Relaxed structures: Im-3m Na(100) on Fd-3m CoCr2O4(100)

2 cells of Na(100) on 1 of CoCr2O4(100), with [011] along [011]; the film is strained by −0.8% and −0.8% in the plane and +1.6% along its normal. The learned potential PET-MAD placed the film on the substrate, for up to three pairs of terminations. DFT then relaxed up to 6 Å on each side of the interface, with the rest of the substrate held and the rest of the film rigid, and the same atoms of each slab alone.

The interface (Co9Cr18Na12O36), relaxed in r2SCAN+rVV10:
75
Lattice="5.8707 0 0 0 5.8707 0 0 0 43.2" pbc="T T F"
O 4.264 0.396 6.631
O 1.461 2.316 7.018
Cr 2.861 1.28 7.101
Co 5.339 0.039 8.101
Cr 1.395 2.934 8.822
O 2.974 1.539 9.035
O 2.88 4.177 8.952
O 5.774 4.269 9.045
O 5.75 1.637 9.182
Cr 4.267 2.959 9.271
Co 2.92 5.746 10.11
O 1.301 2.946 10.99
Cr 0.012 1.48 11.145
O 4.528 2.964 11.149
Cr 0.025 4.402 11.147
O 1.327 5.868 11.233
O 4.547 5.855 11.232
Co 2.854 2.935 12.184
O 0 1.339 13.132
O 0 4.532 13.132
Cr 1.468 0 13.223
Cr 4.403 0 13.223
O 2.935 1.339 13.314
O 2.935 4.532 13.314
Co 0 2.935 14.261
O 1.596 0 15.208
O 4.275 0 15.208
Cr 2.935 1.468 15.298
Cr 2.935 4.403 15.298
O 1.596 2.935 15.389
O 4.275 2.935 15.389
Co 0 0 16.336
O 2.935 1.596 17.283
O 2.935 4.275 17.283
Cr 1.468 2.935 17.374
Cr 4.403 2.935 17.374
O 0 1.596 17.465
O 0 4.275 17.465
Co 2.935 0 18.412
Cr 0 1.468 19.45
O 1.339 2.935 19.359
O 4.532 2.935 19.359
Cr 0 4.403 19.45
O 1.339 0 19.541
O 4.532 0 19.541
Co 2.935 2.919 20.488
O 5.864 1.324 21.426
O 5.866 4.524 21.427
Cr 1.459 5.86 21.51
Cr 4.397 5.86 21.542
O 2.916 1.325 21.643
O 2.927 4.535 21.577
Co 0.047 2.914 22.566
O 1.572 5.848 23.509
O 4.25 5.85 23.532
Cr 2.878 1.439 23.623
O 4.256 2.932 23.637
Cr 2.875 4.353 23.574
O 1.605 2.921 23.698
Co 0.05 0.511 24.564
Cr 4.742 2.419 25.354
O 3.209 1.536 25.64
Na 1.482 2.78 26.048
Na 3.826 5.351 26.238
O 5.255 3.481 26.646
Na 0.492 5.208 27.77
Na 3.885 2.387 28.163
Na 0.764 2.33 30.261
Na 3.421 5.314 30.273
Na 3.533 2.36 32.521
Na 0.597 5.296 32.521
Na 0.589 2.35 34.63
Na 3.524 5.285 34.63
Na 3.526 2.353 36.77
Na 0.59 5.288 36.77

The strained slab of Im-3m Na(100) alone (Na12), relaxed in r2SCAN+rVV10:
12
Lattice="5.8707 0 0 0 5.8707 0 0 0 24" pbc="T T F"
Na 0.582 2.382 6.443
Na 3.517 5.315 6.444
Na 3.516 2.376 8.67
Na 0.581 5.317 8.671
Na 0.58 2.38 10.849
Na 3.515 5.311 10.847
Na 3.515 2.376 13.072
Na 0.58 5.311 13.072
Na 0.572 2.365 15.181
Na 3.507 5.3 15.181
Na 3.508 2.368 17.322
Na 0.573 5.303 17.322

The interface (Co9Cr18Na12O36), relaxed in r2SCAN+rVV10:
75
Lattice="5.8707 0 0 0 5.8707 0 0 0 43.2" pbc="T T F"
O 1.274 0.943 6.55
O 4.358 5.596 6.527
Cr 2.889 0.494 6.893
Co 5.846 0.055 7.585
O 2.992 1.593 8.641
O 2.875 4.175 8.692
Cr 1.483 2.883 8.837
O 0.007 4.242 8.818
O 5.824 1.663 8.9
Cr 4.352 2.994 8.891
Co 2.94 5.802 9.824
O 1.328 2.924 10.8
O 4.535 2.963 10.825
Cr 5.854 1.473 10.877
Cr 0.02 4.411 10.859
O 1.333 0.003 10.956
O 4.54 5.866 10.96
Co 2.923 2.937 11.935
O 0 1.339 12.861
O 0 4.532 12.861
Cr 1.468 0 12.952
Cr 4.403 0 12.952
O 2.935 1.339 13.043
O 2.935 4.532 13.043
Co 0 2.935 13.99
O 1.596 0 14.937
O 4.275 0 14.937
Cr 2.935 1.468 15.028
Cr 2.935 4.403 15.028
O 1.596 2.935 15.118
O 4.275 2.935 15.118
Co 0 0 16.065
O 2.935 1.596 17.012
O 2.935 4.275 17.012
Cr 1.468 2.935 17.103
Cr 4.403 2.935 17.103
O 0 1.596 17.194
O 0 4.275 17.194
Co 2.935 0 18.141
O 1.339 2.935 19.088
O 4.532 2.935 19.088
Cr 0 1.468 19.179
Cr 0 4.403 19.179
O 1.339 0 19.27
O 4.532 0 19.27
Co 2.935 2.935 20.216
Cr 1.472 0 21.245
O 0.002 1.335 21.156
O 0.002 4.535 21.156
Cr 4.405 0 21.261
O 2.937 1.324 21.304
O 2.937 4.547 21.305
Co 0.086 2.935 22.285
O 1.611 0 23.243
O 4.279 0 23.265
Cr 2.933 1.49 23.318
Cr 2.933 4.381 23.319
O 1.645 2.935 23.399
O 4.284 2.935 23.385
Co 0.071 0 24.395
Cr 4.67 2.936 25.196
O 5.593 1.435 25.708
Na 1.489 2.937 25.707
O 5.591 4.438 25.71
Na 3.714 0.003 26.088
Na 0.496 0.003 27.397
Na 3.729 2.943 28.306
Na 3.514 0.01 30.263
Na 0.747 2.949 30.292
Na 0.657 0.013 32.583
Na 3.592 2.948 32.583
Na 3.583 0.002 34.693
Na 0.648 2.938 34.693
Na 0.65 0.005 36.833
Na 3.585 2.941 36.833
